Relaxed structures: amorphous SiO2/HfO2 with an oxide layer of 75% Li and 25% Mg

Each slab has the added oxide between SiO2 below and HfO2 above. Learned potentials melted, quenched and relaxed it. DFT then relaxed only its middle, for up to 12 steps.

A slab (Hf24Li6Mg2O101Si24), relaxed in r2SCAN:
157
Lattice="10.5 0 0 0 10.5 0 0 0 28" pbc="T T F"
O 1.267 0.123 5.5
O 0.49 7.967 5.604
O 6.557 0.323 5.694
O 2.345 2.781 5.672
O 9.202 10.196 5.741
O 3.813 0.568 5.812
O 9.549 5.747 5.992
Si 2.338 1.19 6.129
O 5.148 8.707 6.101
Si 0.176 9.542 6.072
O 1.743 5.409 6.157
O 7.135 4.186 6.318
O 4.388 4.452 6.385
Si 0.481 6.482 6.39
O 7.004 6.656 6.413
Si 5.132 10.328 6.357
Si 2.765 4.144 6.527
Si 7.849 10.387 6.625
Si 8.097 5.47 6.693
Si 6.256 7.944 7.032
Si 5.749 4.013 7.208
O 7.51 8.94 7.296
O 1.971 1.234 7.713
O 0.181 9.492 7.686
O 5.652 2.505 7.762
O 7.8 0.941 7.887
O 5.297 0.058 7.983
O 0.517 6.892 7.964
O 2.685 3.723 8.097
O 8.501 5.274 8.269
O 5.387 7.601 8.363
Si 6.307 1.23 8.534
O 5.978 4.854 8.599
Si 2.272 2.344 8.842
Si 0.326 8.301 8.754
Si 7.393 5.08 9.446
O 1.625 8.341 9.722
O 9.533 8.296 9.746
O 3.422 1.773 9.838
O 1.005 2.645 9.835
Si 5.819 7.451 9.925
O 6.439 1.573 10.076
O 7.139 6.54 10.123
Li 8.601 2.283 10.215
O 7.942 4.002 10.468
O 6.239 8.873 10.613
O 4.617 6.769 10.717
O 2.241 10.281 11.193
Si 3.115 1.101 11.284
Si 9.483 7.77 11.293
Si 1.792 8.754 11.272
Si 0.696 2.619 11.458
O 9.537 6.259 11.606
Si 6.074 1.427 11.655
O 9.76 1.989 11.665
O 4.582 0.787 11.889
O 2.855 5.353 11.896
O 0.318 8.591 11.998
O 7.178 0.321 12.089
O 2.111 2.057 12.139
Mg 8.902 4.546 12.134
Si 3.813 6.646 12.105
O 2.873 7.989 12.145
Si 6.868 9.216 12.081
O 8.357 8.548 12.23
O 0.624 4.042 12.276
O 6.165 2.768 12.467
Li 8.831 1.116 13.108
Si 1.86 4.843 13.063
O 5.832 8.957 13.253
O 4.628 6.566 13.465
Li 4.552 10.296 13.649
O 7.743 4.391 13.714
O 1.11 6.115 13.709
Mg 9.998 8.888 13.851
Si 6.79 3.12 13.988
Li 2.392 2.183 14.229
O 2.646 4.047 14.217
O 7.634 1.805 14.395
O 9.609 0.102 14.461
O 3.368 0.721 14.57
O 5.468 3.452 14.91
Li 8.116 5.803 14.859
Hf 5.529 7.705 14.912
O 7.432 7.551 15.084
Si 0.51 6.148 15.217
O 10.175 7.554 15.233
O 9.929 4.975 15.499
Hf 3.997 4.253 15.901
Hf 8.738 0.819 16.058
O 4.772 9.192 16.058
O 1.78 5.964 16.242
O 4.886 6.119 16.156
Hf 3.403 0.365 16.426
O 7.419 9.736 16.492
O 2.789 2.554 16.566
O 2.139 9.348 16.559
O 7.592 2.534 16.727
O 10.168 2.206 16.828
Hf 8.665 8.032 16.781
O 7.828 5.862 16.865
Hf 8.898 4.067 17.066
Li 3.57 7.863 17.183
O 9.802 9.824 17.16
O 4.992 0.806 17.728
O 5.098 4.078 17.675
O 10.317 7.42 17.907
Hf 1.303 2.628 18.005
Hf 6.139 5.94 18.018
Hf 0.962 9.268 18.099
Hf 6.148 9.523 18.059
Hf 6.262 2.393 18.188
Hf 1.192 5.973 18.212
O 5.191 7.712 18.216
O 10.409 4.336 18.275
O 1.965 0.712 18.448
O 7.636 7.917 18.519
O 2.396 4.295 18.598
O 2.291 7.671 18.638
O 7.41 0.718 18.678
O 7.505 4.167 18.668
O 1.096 2.483 20.245
O 6.343 2.489 20.25
O 1.088 5.987 20.248
O 6.34 5.983 20.235
O 6.343 9.479 20.243
O 1.089 9.478 20.25
O 3.62 2.481 20.443
O 8.869 2.486 20.438
O 3.614 5.983 20.437
O 8.867 5.986 20.447
O 3.617 9.481 20.438
O 8.868 9.486 20.451
Hf 2.505 0.732 20.729
Hf 7.756 0.736 20.734
Hf 2.504 4.232 20.728
Hf 7.753 4.236 20.728
Hf 2.499 7.732 20.732
Hf 7.755 7.734 20.729
Hf 5.088 2.483 21.833
Hf 10.34 2.485 21.827
Hf 5.09 5.982 21.82
Hf 10.338 5.984 21.836
Hf 5.089 9.48 21.826
Hf 10.341 9.484 21.837
O 1.133 0.734 22.2
O 6.382 0.732 22.201
O 1.133 4.236 22.2
O 6.383 4.239 22.2
O 1.132 7.735 22.21
O 6.381 7.729 22.196
O 3.942 0.731 22.256
O 9.193 0.741 22.262
O 3.942 4.234 22.254
O 9.191 4.233 22.257
O 3.942 7.732 22.253
O 9.19 7.735 22.262

A slab (Hf24Li6Mg2O101Si24), relaxed in r2SCAN:
157
Lattice="10.5 0 0 0 10.5 0 0 0 28" pbc="T T F"
O 7.506 3.908 5.342
O 5.923 6.235 5.532
O 10.264 2.8 5.619
Si 8.931 3.667 6.128
Si 6.281 4.722 6.103
O 1.143 0.468 6.249
O 4.933 3.802 6.175
O 3.517 6.931 6.16
O 5.306 8.948 6.173
O 2.437 2.69 6.256
O 9.44 5.187 6.438
Si 5.055 7.336 6.397
O 4.754 1.205 6.467
Si 0.943 2.064 6.534
O 1.452 8.335 6.655
Si 3.985 2.627 6.804
O 1.377 5.684 6.98
Si 4.836 10.209 7.132
Si 2.263 7.018 7.163
Si 1.723 9.815 7.234
O 8.547 2.899 7.511
O 6.855 5.044 7.592
O 3.308 9.922 7.559
Si 10.419 5.594 7.659
O 5.298 7.05 7.984
O 0.447 2.175 8.104
O 3.798 2.827 8.408
O 10.167 6.987 8.435
O 5.816 10.239 8.438
Si 6.586 6.3 8.576
O 7.691 7.498 8.641
Si 9.658 3 8.689
O 2.628 7.058 8.744
O 1.031 9.946 8.656
O 10.247 4.505 8.841
Si 9.082 7.55 9.457
O 7.391 1.206 9.713
Si 6.081 0.308 9.912
Si 3.65 2.264 9.921
O 9.295 9.068 9.9
O 2.354 1.3 10.075
Si 1.784 10.291 10.066
O 9.182 2.785 10.238
O 6.461 5.853 10.18
Si 2.872 7.582 10.218
O 2.97 9.201 10.312
O 4.886 1.318 10.419
O 9.16 6.547 10.739
O 4.24 6.956 10.702
O 3.588 3.578 10.833
Si 8.13 1.779 11.048
Li 8.166 4.882 11.082
O 1.68 6.984 11.105
O 6.383 9.743 11.07
O 0.769 10.071 11.297
Si 9.702 9.657 11.354
Si 5.533 6.448 11.463
O 8.932 0.516 11.684
O 7.09 2.494 12.028
O 5.178 5.116 12.342
Si 3.833 4.115 12.361
Si 9.327 6.834 12.377
O 6.02 7.64 12.417
O 9.381 8.482 12.423
O 2.496 4.957 12.748
Si 1.787 6.451 12.652
Si 6.094 9.281 12.67
Mg 5.43 1.529 12.873
O 8.15 5.954 12.977
O 0.211 6.276 13.016
O 4.741 10.114 13.018
O 4.127 2.899 13.337
Li 6.902 4.486 13.344
Li 3.096 9.203 13.286
O 2.601 7.452 13.559
O 7.201 9.687 13.737
O 9.097 1.696 14.052
Mg 8.938 10.325 14.39
Li 1.626 2.937 14.594
O 0.123 9.468 14.796
Si 9.056 2.996 14.908
O 10.473 3.827 14.889
O 7.672 3.896 14.877
Li 8.497 6.25 15.075
Li 2.302 6.871 15.263
O 8.418 7.793 16.338
O 2.081 2.934 16.515
O 2.172 8.158 16.542
O 9.003 2.706 16.563
O 5.409 2.87 16.621
O 2.024 5.459 16.59
O 5.393 8.107 16.62
Hf 0.441 9.44 16.643
O 8.865 10.454 16.615
O 5.462 0.097 16.705
O 2.126 0.176 16.66
O 5.442 5.344 16.651
O 9.003 5.265 16.743
Hf 7.13 4.052 16.928
Hf 0.3 4.136 16.955
Hf 7.136 9.231 16.995
Hf 3.766 4.061 17.059
Hf 3.787 9.347 17.117
O 0.133 7.865 18.011
Hf 8.986 1.351 18.149
Hf 8.893 6.765 18.088
Hf 1.974 1.527 18.165
Hf 5.501 1.492 18.168
Hf 5.455 6.735 18.165
Hf 1.93 6.799 18.163
O 0.243 2.653 18.333
O 7.26 2.608 18.351
O 0.24 0.145 18.541
O 3.719 2.651 18.482
O 3.71 7.902 18.528
O 7.167 7.928 18.53
O 7.235 0.103 18.624
O 0.3 5.407 18.611
O 3.706 5.367 18.61
O 7.176 5.373 18.573
O 3.74 0.138 18.669
O 1.973 1.276 20.296
O 5.473 1.28 20.296
O 8.974 1.274 20.297
O 1.971 6.523 20.28
O 5.469 6.527 20.279
O 8.975 6.524 20.283
O 1.972 3.993 20.48
O 5.474 3.998 20.483
O 8.976 3.994 20.478
O 1.972 9.248 20.487
O 8.972 9.248 20.487
O 5.474 9.252 20.49
Hf 0.225 5.11 20.762
Hf 3.723 5.109 20.761
Hf 7.226 5.11 20.759
Hf 0.223 10.362 20.779
Hf 3.723 10.362 20.778
Hf 7.224 10.364 20.78
Hf 1.973 2.525 21.878
Hf 5.474 2.528 21.878
Hf 8.975 2.528 21.877
Hf 1.972 7.769 21.869
Hf 5.472 7.77 21.869
Hf 8.972 7.771 21.87
O 0.226 6.474 22.238
O 3.721 6.473 22.237
O 7.221 6.475 22.233
O 0.226 1.228 22.255
O 3.724 1.228 22.253
O 7.224 1.23 22.255
O 0.223 3.672 22.296
O 3.722 3.671 22.294
O 7.226 3.673 22.293
O 0.221 8.916 22.3
O 3.721 8.914 22.298
O 7.223 8.916 22.302

A slab (Hf24Li6Mg2O101Si24), relaxed in r2SCAN:
157
Lattice="10.5 0 0 0 10.5 0 0 0 28" pbc="T T F"
O 0.204 5.249 5.395
O 2.096 7.242 5.528
O 9.776 2.42 5.65
O 7.37 8.236 5.733
O 7.091 1.838 5.795
O 10 7.893 5.75
O 4.869 7.239 5.864
O 8.949 10.359 5.859
Si 0.604 6.722 6.015
Si 10.411 3.842 6.232
Si 8.625 1.405 6.281
Si 8.78 8.806 6.332
O 4.255 3.054 6.4
Si 3.409 7.758 6.373
O 3.461 9.398 6.397
Si 6.324 7.329 6.586
Si 5.748 2.313 6.683
O 1.421 3.504 6.815
O 7.015 5.874 6.775
O 9.135 4.276 7.144
O 5.224 0.851 7.204
Si 2.862 2.906 7.321
Si 3.783 0.12 7.428
O 2.651 1.291 7.391
O 6.499 3.457 7.555
Si 7.624 4.631 7.599
O 0.657 6.54 7.633
O 8.755 1.414 7.925
O 3.221 7.095 7.851
O 6.136 8.044 8.049
O 8.639 8.682 7.98
Si 1.826 6.92 8.674
O 3.176 3.6 8.78
Si 7.291 8.768 8.939
O 3.758 9.966 8.889
O 7.843 4.937 9.163
O 7.026 10.352 9.187
Si 8.166 0.997 9.362
O 1.605 8.356 9.386
O 2.053 5.79 9.793
O 7.547 2.334 10.026
Si 2.564 9.545 9.978
Si 2.81 4.401 10.124
O 9.367 0.419 10.249
O 1.509 0.226 10.372
Si 7.96 3.862 10.385
O 7.607 8.059 10.352
O 9.52 3.857 10.837
O 4.205 4.6 10.916
O 1.752 3.564 11.01
Si 0.126 0.339 11.259
O 5.711 6.665 11.421
O 3.221 9.059 11.362
O 6.887 4.315 11.507
Si 0.294 3.378 11.72
Si 6.647 7.972 11.672
O 5.758 9.33 11.717
Si 5.5 5.107 11.761
O 0.258 1.784 12.033
O 10.368 9.734 12.373
Si 4.319 9.417 12.526
Li 9.53 7.944 12.673
Li 2.736 1.542 13.072
O 0.287 4.197 13.087
O 7.481 7.916 13.05
O 4.129 0.337 13.225
O 5.08 4.926 13.314
O 4.372 8.105 13.546
Li 7.857 9.755 13.735
Li 3.382 5.994 13.888
O 0.107 7.768 14.191
Mg 0.262 9.68 14.311
Li 5.38 0.877 14.725
O 1.866 2.267 14.737
O 6.282 3.103 14.877
Si 5.684 4.608 14.874
O 1.745 5.706 14.902
Hf 5.875 7.819 14.851
Hf 0.387 3.771 14.997
O 6.75 5.907 15.032
O 6.448 9.653 15.001
O 2.011 10.064 15.149
O 9.052 10.115 15.162
O 9.191 2.904 15.304
Si 0.52 6.734 15.29
O 4.247 5.021 15.579
O 9.759 5.747 15.716
Si 2.17 1.01 15.777
O 4.449 7.638 16.297
Li 3.059 8.99 16.413
Hf 7.635 2.707 16.515
Hf 7.849 9.944 16.638
O 6.349 1.009 16.675
O 3.481 1.322 16.742
O 1.257 7.411 16.652
O 7.082 7.878 16.828
O 0.958 1.253 16.87
O 1.22 4.235 16.907
O 6.481 4.44 16.9
Hf 2.896 5.678 16.907
Hf 7.912 5.944 16.995
O 8.653 1.226 17.601
Mg 2.248 2.659 17.651
O 8.734 4.053 17.715
O 3.545 3.973 17.919
O 9.458 9.318 17.853
O 4.096 9.538 18.125
Hf 5.314 7.954 18.203
Hf 5.188 0.715 18.282
O 9.379 6.45 18.309
Hf 10.379 0.697 18.424
O 4.105 6.319 18.417
Hf 0.276 7.923 18.43
Hf 5.313 4.512 18.53
Hf 10.466 4.585 18.494
O 6.63 6.169 18.835
O 6.533 9.748 18.797
O 6.096 2.619 18.88
O 1.346 6.104 18.913
O 1.215 9.677 18.948
O 0.847 2.658 18.995
O 0 0.915 20.557
O 5.249 0.914 20.558
O -0.001 4.414 20.555
O 5.249 4.415 20.56
O 5.249 7.913 20.556
O 10.498 7.92 20.556
O 2.527 7.92 20.749
O 2.528 0.919 20.751
O 7.778 0.912 20.757
O 2.528 4.418 20.753
O 7.776 4.411 20.753
O 7.777 7.916 20.755
Hf 1.413 2.668 21.04
Hf 6.662 2.661 21.043
Hf 1.413 6.169 21.037
Hf 6.663 6.163 21.042
Hf 1.41 9.669 21.038
Hf 6.662 9.664 21.043
Hf 3.997 0.915 22.143
Hf 9.25 0.913 22.145
Hf 3.999 4.416 22.145
Hf 9.25 4.413 22.14
Hf 3.997 7.917 22.14
Hf 9.249 7.916 22.143
O 0.045 2.667 22.513
O 5.294 2.664 22.517
O 0.046 6.168 22.51
O 5.295 6.168 22.516
O 0.041 9.669 22.512
O 5.288 9.664 22.51
O 2.852 2.668 22.569
O 8.103 2.664 22.57
O 2.853 6.169 22.564
O 8.105 6.163 22.565
O 2.846 9.668 22.568
O 8.098 9.665 22.576

A slab (Hf24Li6Mg2O101Si24), relaxed in r2SCAN:
157
Lattice="10.5 0 0 0 10.5 0 0 0 27" pbc="T T F"
O 7.592 0.254 5.079
O 5.003 0.852 5.069
O 8.409 8.034 5.084
O 10.147 10.115 5.305
O 2.281 0.068 5.355
O 4.732 4.597 5.519
O 7.334 5.437 5.456
O 6.743 2.852 5.624
Si 8.635 9.6 5.606
Si 6.46 1.243 5.739
O 3.147 2.494 5.822
O 2.041 4.934 5.792
Si 3.574 0.929 5.867
O 9.927 5.965 5.889
Si 8.407 6.592 5.914
Si 6.264 4.363 6.074
Si 3.355 4.049 6.207
Si 0.918 10.482 6.253
Si 0.693 5.272 6.66
O 0.814 1.424 6.976
O 8.428 9.501 7.216
O 3.861 0.274 7.343
O 6.341 0.931 7.331
O 0.218 3.897 7.325
O 7.872 6.981 7.407
O 5.873 8.886 7.522
O 0.94 9.397 7.457
O 6.105 4.55 7.706
O 3.555 4.084 7.833
O 1.153 6.205 7.888
Si 7.405 8.448 7.911
Si 5.293 10.36 7.984
Si 0.314 2.493 8.066
O 9.287 2.164 8.459
Si 4.897 4.13 8.746
Si 0.806 9.432 9.062
O 10.068 10.362 9.394
O 1.122 2.551 9.487
Si 0.932 6.407 9.453
O 7.658 8.357 9.498
O 5.112 10.393 9.551
Si 9.05 1.072 9.665
O 5.223 2.909 9.726
O 4.738 5.428 9.738
O 0.424 7.963 9.707
O 2.055 9.995 9.915
O 7.664 0.36 10.019
O 10.312 5.435 10.054
O 2.311 6.312 10.253
Si 7.575 9.359 10.775
Si 3.584 5.551 10.887
O 9.598 1.792 11.029
Si 0.628 2.415 11.05
O 3.868 1.326 11.141
Si 4.339 2.838 11.116
O 3.176 3.956 11.117
Si 5.003 0.006 11.175
O 6.064 9.073 11.404
Si 2.171 10.306 11.53
Si 10.004 5.112 11.653
O 1.518 1.323 11.849
Mg 10.393 8.126 11.84
O 8.77 9.194 11.819
O 0.49 3.767 11.925
Li 7.107 3.826 11.939
O 8.474 4.868 11.945
O 3.703 9.672 11.895
O 6.128 0.84 12.054
O 4.069 6.282 12.203
O 5.29 3.201 12.4
O 1.202 9.405 12.443
Mg 4.775 8.044 12.531
O 10.469 6.367 12.554
Li 9.784 0.219 12.703
Si 5.891 1.891 13.258
O 7.368 2.528 13.576
Li 8.836 5.735 13.727
Li 3.41 6.403 14.139
O 9.797 1.438 14.153
Li 0.751 2.838 14.158
O 4.918 1.281 14.318
O 4.247 8.064 14.341
Si 8.729 2.627 14.45
O 9.448 4.081 14.442
Li 2.789 9.364 14.404
O 8.454 2.373 16.032
O 3.394 6.051 16.02
O 0.713 6.347 16.049
O 0.744 9.692 15.986
O 0.595 2.802 16.109
O 5.922 6.224 16.075
O 8.724 6.373 16.052
O 5.946 9.801 16.107
O 3.422 9.918 16.083
O 3.417 2.863 16.157
O 5.93 2.901 16.17
O 8.749 9.706 16.159
Hf 4.811 8.076 16.265
Hf 10.039 0.884 16.409
Hf 4.781 1.07 16.373
Hf 10.085 4.679 16.415
Hf 10.038 8.038 16.547
Hf 4.774 4.535 16.591
Hf 2.085 2.771 17.626
Hf 2.159 6.293 17.604
Hf 7.343 6.299 17.599
Hf 2.154 9.785 17.62
Hf 7.341 9.782 17.626
Hf 7.296 2.769 17.694
O 0.997 0.982 17.817
O 6.29 8.02 17.821
O 6.232 1.042 17.879
O 1.028 4.574 17.855
O 1.004 8.039 17.927
O 8.783 4.467 17.956
O 6.245 4.569 18.018
O 3.543 8.007 17.954
O 3.513 1.046 18.079
O 8.805 1.016 18.086
O 8.793 7.994 18.124
O 3.52 4.559 18.151
O 2.393 2.775 19.75
O 2.389 9.771 19.75
O 7.642 2.779 19.761
O 2.39 6.279 19.754
O 7.638 6.281 19.767
O 7.636 9.774 19.763
O 4.921 6.275 19.948
O 4.922 2.775 19.951
O 10.169 2.777 19.955
O 10.167 6.276 19.955
O 4.918 9.772 19.956
O 10.165 9.772 19.959
Hf 3.808 1.023 20.233
Hf 9.057 1.024 20.245
Hf 3.807 4.524 20.233
Hf 9.055 4.525 20.248
Hf 3.804 8.023 20.236
Hf 9.051 8.025 20.249
Hf 1.147 2.773 21.338
Hf 6.392 2.773 21.345
Hf 1.141 6.273 21.341
Hf 6.386 6.274 21.348
Hf 1.145 9.771 21.34
Hf 6.39 9.772 21.348
O 2.44 1.021 21.704
O 7.687 1.026 21.716
O 2.44 4.52 21.707
O 7.686 4.521 21.722
O 2.44 8.026 21.714
O 7.686 8.028 21.727
O 0 1.024 21.767
O 5.245 1.025 21.767
O 5.243 4.527 21.764
O 10.499 4.527 21.769
O 5.243 8.021 21.767
O 10.498 8.021 21.771

A slab (Hf24Li6Mg2O101Si24), relaxed in r2SCAN:
157
Lattice="10.5 0 0 0 10.5 0 0 0 28" pbc="T T F"
O 1.678 7.81 5.401
O 2.26 10.498 5.634
O 1.025 2.388 5.844
O 1.518 5.007 5.899
O 9.948 6.637 5.866
O 4.038 8.484 6.053
O 7.526 5.428 6.172
Si 1.042 6.544 6.183
Si 2.509 8.99 6.159
Si 2.102 1.363 6.509
O 3.497 2.172 6.499
O 5.216 6.1 6.534
O 5.747 3.474 6.574
Si 0.705 3.779 6.619
O 9.637 4.157 6.592
O 5.687 0.768 6.659
Si 9.001 5.64 6.721
Si 6.244 4.941 7.02
Si 4.978 2.168 7.114
Si 4.938 7.596 7.062
O 6.199 8.6 7.334
O 2.074 9.091 7.712
O 1.365 6.654 7.782
Si 6.011 10.142 7.8
O 1.629 1.094 8.058
O 0.963 3.523 8.221
O 8.922 6.267 8.213
Li 8.787 8.02 8.313
O 4.189 7.248 8.43
O 7.383 0.137 8.468
O 9.574 1.588 8.517
O 6.573 4.87 8.627
Si 1.471 7.997 8.707
O 4.911 2.234 8.757
O 4.709 10.22 8.826
Si 0.591 2.062 8.861
O 10.448 8.305 9.134
Si 8.236 1.189 9.336
O 7.452 2.606 9.264
Si 6.07 3.364 9.33
Li 8.291 5.534 9.694
Si 3.861 7.327 10.034
O 2.307 7.731 10.018
O 0.902 2.025 10.427
Si 4.373 10.22 10.401
O 3.013 0.545 10.71
O 3.155 3.353 10.71
O 5.693 3.851 10.793
O 4.075 5.913 10.769
O 4.479 8.625 10.81
O 8.474 1 10.902
O 8.894 6.671 10.948
Si 10.059 7.728 10.907
Si 2.361 1.992 11.141
O 5.517 0.501 11.202
Si 4.238 4.389 11.343
O 9.496 9.106 11.564
O 0.802 7.221 11.894
Si 8.483 1.724 12.381
O 9.114 3.164 12.534
O 2.167 2.109 12.707
O 7.054 9.63 12.74
Si 5.974 0.346 12.755
Li 8.385 6.415 12.841
O 6.885 1.748 12.914
O 4.497 4.215 12.894
Si 8.668 9.498 12.904
O 9.173 0.528 13.274
Si 1.096 6.405 13.294
O 2.088 5.134 13.445
O 6.699 5.889 13.516
Mg 6.437 3.884 13.568
O 4.72 0.139 13.743
O 10.126 5.81 13.734
O 8.935 8.536 14.142
Si 1.835 1.602 14.211
O 4.872 7.92 14.193
O 1.754 10.485 14.181
Hf 9.843 3.917 14.447
O 1.682 7.481 14.475
Hf 3.355 9.173 14.511
Si 5.827 6.662 14.64
O 0.386 2.212 14.657
Li 10.309 0.287 14.814
Hf 3.608 4.189 14.764
O 7.998 3.519 14.876
O 5.373 3.066 15.063
O 2.929 2.244 15.184
O 4.763 5.683 15.376
Li 4.628 1.302 15.514
O 6.871 7.114 15.865
Hf 8.6 8.562 16.183
O 10.221 4.817 16.255
O 2.401 4.917 16.264
Hf 1.091 6.517 16.32
O 3.414 9.758 16.302
Hf 6.887 2.845 16.405
O 9.498 10.373 16.451
O 6.279 0.893 16.704
O 9.984 7.489 16.801
O 6.422 4.483 17.305
O 8.695 2.692 17.51
O 2.332 7.436 17.51
O 7.474 8.463 17.829
Hf 6.447 6.488 17.871
O 3.781 3.144 18.022
Hf 9.857 1.016 18.062
O 4.989 8.318 18.149
O 0.636 2.705 18.245
Hf 9.799 4.298 18.186
Hf 2.944 4.846 18.211
Hf 3.172 9.094 18.219
Hf 6.263 10.055 18.222
Mg 2.526 1.756 18.408
O 1.26 0.211 18.604
O 0.988 5.458 18.615
O 4.36 0.331 18.731
O 4.646 5.734 18.735
O 8.162 5.722 18.702
O 8.047 0.452 18.794
Li 5.467 3.777 18.766
O 2.803 4.317 20.368
O 6.305 4.318 20.369
O 9.805 4.319 20.371
O 2.804 9.568 20.357
O 6.302 9.57 20.357
O 9.805 9.573 20.355
O 2.803 1.594 20.551
O 6.304 1.594 20.555
O 9.804 1.599 20.553
O 2.804 6.841 20.562
O 6.305 6.842 20.561
O 9.805 6.844 20.551
Hf 1.053 0.479 20.839
Hf 4.553 0.478 20.837
Hf 8.054 0.481 20.838
Hf 1.053 5.727 20.852
Hf 4.554 5.728 20.853
Hf 8.055 5.727 20.853
Hf 2.804 3.06 21.947
Hf 6.304 3.06 21.949
Hf 2.804 8.316 21.944
Hf 6.305 8.317 21.943
Hf 9.805 8.315 21.938
Hf 9.804 3.061 21.951
O 1.055 4.353 22.324
O 4.553 4.353 22.322
O 8.053 4.353 22.325
O 1.053 9.606 22.309
O 4.552 9.607 22.31
O 8.05 9.606 22.307
O 1.054 1.911 22.369
O 4.552 1.911 22.367
O 8.054 1.911 22.371
O 1.049 7.166 22.373
O 4.554 7.166 22.376
O 8.058 7.167 22.373

A slab (Hf24Li6Mg2O101Si24), relaxed in r2SCAN:
157
Lattice="10.5 0 0 0 10.5 0 0 0 28" pbc="T T F"
O 0.426 2.668 5.343
O 5.72 2.302 5.408
O 3.056 2.138 5.465
O 8.345 2.953 5.495
O 6.562 4.777 5.973
Si 6.883 3.196 6.103
Si 9.728 3.36 6.203
Si 4.426 1.811 6.256
Si 1.737 2.535 6.298
O 10.031 4.957 6.328
O 4.343 6.039 6.298
O 3.531 8.483 6.376
O 1.696 6.511 6.476
O 4.562 0.267 6.632
Si 3.181 6.99 6.878
Si 5.746 5.693 7.022
O 1.871 3.975 7.067
Si 0.891 5.282 7.168
O 1.403 1.349 7.375
O 6.633 6.939 7.51
Si 4.098 9.515 7.499
O 4.299 2.592 7.679
O 6.863 2.815 7.698
O 9.836 2.84 7.758
O 9.449 0.381 8.232
Si 0.095 1.511 8.33
O 5.412 4.876 8.384
O 5.341 8.984 8.388
Si 5.512 3.273 8.498
O 3.284 7.019 8.512
O 7.892 8.933 8.56
O 0.522 5.616 8.707
Si 6.588 8.017 8.714
O 0.413 8.645 8.73
O 2.936 9.624 8.65
Si 9.421 9.431 8.982
Si 2.042 8.323 9.084
O 5.768 2.667 9.929
Li 9.923 4.698 9.935
O 0.219 1.634 9.964
O 6.399 7.43 10.208
Mg 2.28 5.145 10.25
O 9.393 9.9 10.544
O 2.114 7.976 10.623
O 8.037 1.714 10.818
Si 9.488 0.989 10.928
Si 6.869 2.825 11.1
O 0.841 4.121 11.123
O 7.726 4.228 11.083
O 3.728 4.19 11.162
Li 1.829 2.509 11.465
O 4.273 7.019 11.808
Si 5.87 7.379 11.755
O 9.579 5.732 12.077
Si 2.722 7.481 12.06
O 1.79 6.155 12.278
O 10.056 1.163 12.42
O 5.849 2.828 12.361
Si 0.556 5.025 12.446
Si 8.082 5.158 12.415
Si 4.251 3.394 12.453
O 6.824 6.255 12.489
O 5.993 8.775 12.544
O 3.213 2.209 12.803
O 7.799 0.03 13.124
O 2.536 8.658 13.095
Si 9.291 0.363 13.657
Li 3.831 0.633 13.763
O 0.599 4.237 13.819
O 8.029 4.357 13.786
Si 6.693 9.543 13.817
O 4.378 4.319 13.893
O 10.097 9.508 13.918
Li 1.865 2.718 14.223
Li 6.429 5.319 14.348
Hf 1.367 9.178 14.649
O 5.633 10.483 14.601
O 7.477 8.453 14.698
Li 7.629 2.808 14.754
O 2.276 0.386 14.886
O 9.18 1.372 14.892
O 9.348 6.534 15.074
Mg 9.704 4.636 15.243
O 5.75 2.671 15.37
Si 4.414 3.599 15.374
Si 8.132 7.314 15.686
O 1.879 7.615 15.667
O 3.175 2.655 15.784
O 6.861 6.245 15.96
Hf 5.756 0.93 16.493
O 8.409 3.255 16.509
O 4.351 4.769 16.576
O 0.489 10.184 16.648
O 0.666 4.796 16.714
Hf 2.204 1.053 16.832
O 7.546 0.257 16.924
Hf 9.33 1.251 16.941
O 0.576 2.256 16.851
O 5.74 8.671 16.935
O 4.018 0.154 17.003
Hf 1.903 6.304 17.115
O 8.487 7.993 17.139
Hf 5.537 6.596 17.449
O 3.647 7.257 17.767
O 5.718 2.492 17.991
O 0.666 7.252 18.205
Hf 7.357 9.112 18.342
O 2.528 2.404 18.443
Hf 4.11 3.607 18.437
Hf 0.555 3.659 18.353
Hf 7.766 3.702 18.365
Hf 0.461 9.122 18.389
Hf 4.269 9.121 18.38
O 9.252 2.329 18.695
O 2.264 10.036 18.702
O 9.307 4.902 18.828
O 2.349 4.964 18.794
O 5.914 4.995 18.777
O 9.27 10.135 18.797
O 5.809 10.395 18.9
O 5.986 7.68 19.063
O 0.592 3.844 20.508
O 4.094 3.844 20.505
O 7.601 3.842 20.508
O 0.591 9.095 20.497
O 4.093 9.096 20.498
O 7.597 9.091 20.5
O 0.591 1.122 20.692
O 4.095 1.122 20.694
O 7.594 1.119 20.689
O 0.589 6.369 20.7
O 4.091 6.368 20.701
O 7.594 6.368 20.7
Hf 2.341 0.008 20.978
Hf 5.843 0.005 20.981
Hf 9.342 0.002 20.978
Hf 2.339 5.255 20.99
Hf 5.842 5.256 20.992
Hf 9.341 5.251 20.995
Hf 0.591 2.587 22.087
Hf 4.094 2.591 22.087
Hf 7.595 2.584 22.087
Hf 0.59 7.843 22.084
Hf 4.09 7.844 22.084
Hf 7.593 7.841 22.086
O 2.342 1.44 22.506
O 5.847 1.44 22.51
O 9.341 1.435 22.508
O 2.344 3.881 22.462
O 5.841 3.882 22.461
O 9.343 3.879 22.47
O 2.339 6.694 22.514
O 5.842 6.696 22.514
O 9.34 6.692 22.517
O 2.339 9.135 22.45
O 5.838 9.136 22.456
O 9.342 9.134 22.456
